Relaxed crystal structures

Gd4ScN5 (R-3m), relaxed in r2SCAN:
{"group": "R-3m", "cell": {"a": 3.453, "c": 42.318}, "sites": [["Gd", "6c", 0, 0, 0.2009], ["Gd", "6c", 0, 0, 0.3971], ["Sc", "3a", 0, 0, 0], ["N", "3b", 0, 0, 0.5], ["N", "6c", 0, 0, 0.0981], ["N", "6c", 0, 0, 0.3035]]}

Gd2Ir7 (R-3m), relaxed in r2SCAN:
{"group": "R-3m", "cell": {"a": 5.281, "c": 39.24}, "sites": [["Gd", "6c", 0, 0, 0.0495], ["Gd", "6c", 0, 0, 0.1473], ["Ir", "3b", 0, 0, 0.5], ["Ir", "6c", 0, 0, 0.2776], ["Ir", "6c", 0, 0, 0.389], ["Ir", "9e", 0.5, 0, 0], ["Ir", "18h", 0.4999, 0.5001, 0.1098]]}

Gd2HfOs6 (R-3m), relaxed in r2SCAN:
{"group": "R-3m", "cell": {"a": 5.263, "c": 39.512}, "sites": [["Gd", "6c", 0, 0, 0.0401], ["Gd", "6c", 0, 0, 0.1812], ["Hf", "6c", 0, 0, 0.2642], ["Os", "3b", 0, 0, 0.5], ["Os", "6c", 0, 0, 0.389], ["Os", "9e", 0.5, 0, 0], ["Os", "18h", 0.1623, 0.8377, 0.1095]]}

Gd4W4Os11 (R-3m), relaxed in r2SCAN:
{"group": "R-3m", "cell": {"a": 5.231, "c": 40.976}, "sites": [["Gd", "6c", 0, 0, 0.0409], ["Gd", "6c", 0, 0, 0.3993], ["W", "6c", 0, 0, 0.4701], ["W", "6c", 0, 0, 0.1693], ["Os", "6c", 0, 0, 0.2771], ["Os", "9e", 0.5, 0, 0], ["Os", "18h", 0.8359, 0.1641, 0.1107]]}
